Relaxed crystal structures

Mn5Ga2B2 (Cmce), relaxed in r2SCAN:
{"group": "Cmce", "cell": {"a": 13.478, "b": 5.558, "c": 5.52}, "sites": [["Mn", "4a", 0, 0, 0], ["Mn", "16g", 0.1073, 0.1759, 0.3193], ["Ga", "8d", 0.2321, 0, 0], ["B", "8f", 0, 0.1141, 0.6164]]}

Mn2TiGa (P4/mmm), relaxed in r2SCAN:
{"group": "P4/mmm", "cell": {"a": 4.046, "c": 3.321}, "sites": [["Mn", "2e", 0, 0.5, 0.5], ["Ti", "1a", 0, 0, 0], ["Ga", "1c", 0.5, 0.5, 0]]}

MnGaB (Cmmm), relaxed in r2SCAN:
{"group": "Cmmm", "cell": {"a": 2.922, "b": 16.397, "c": 2.922}, "sites": [["Mn", "4i", 0, 0.1788, 0], ["Ga", "4j", 0, 0.4239, 0.5], ["B", "4j", 0, 0.2781, 0.5]]}

Mn5Ga3Ge2 (Cmcm), relaxed in r2SCAN:
{"group": "Cmcm", "cell": {"a": 4.118, "b": 12.739, "c": 11.648}, "sites": [["Mn", "4c", 0, 0.3406, 0.25], ["Mn", "8f", 0, 0.1574, 0.1346], ["Mn", "8f", 0, 0.4805, 0.6287], ["Ga", "4a", 0, 0, 0], ["Ga", "8f", 0, 0.3274, 0.0192], ["Ge", "4c", 0, 0.7083, 0.25], ["Ge", "4c", 0, 0.9655, 0.25]]}

Mn2VGa (P4/mmm), relaxed in r2SCAN:
{"group": "P4/mmm", "cell": {"a": 4.232, "c": 3.094}, "sites": [["Mn", "2e", 0, 0.5, 0.5], ["V", "1a", 0, 0, 0], ["Ga", "1c", 0.5, 0.5, 0]]}
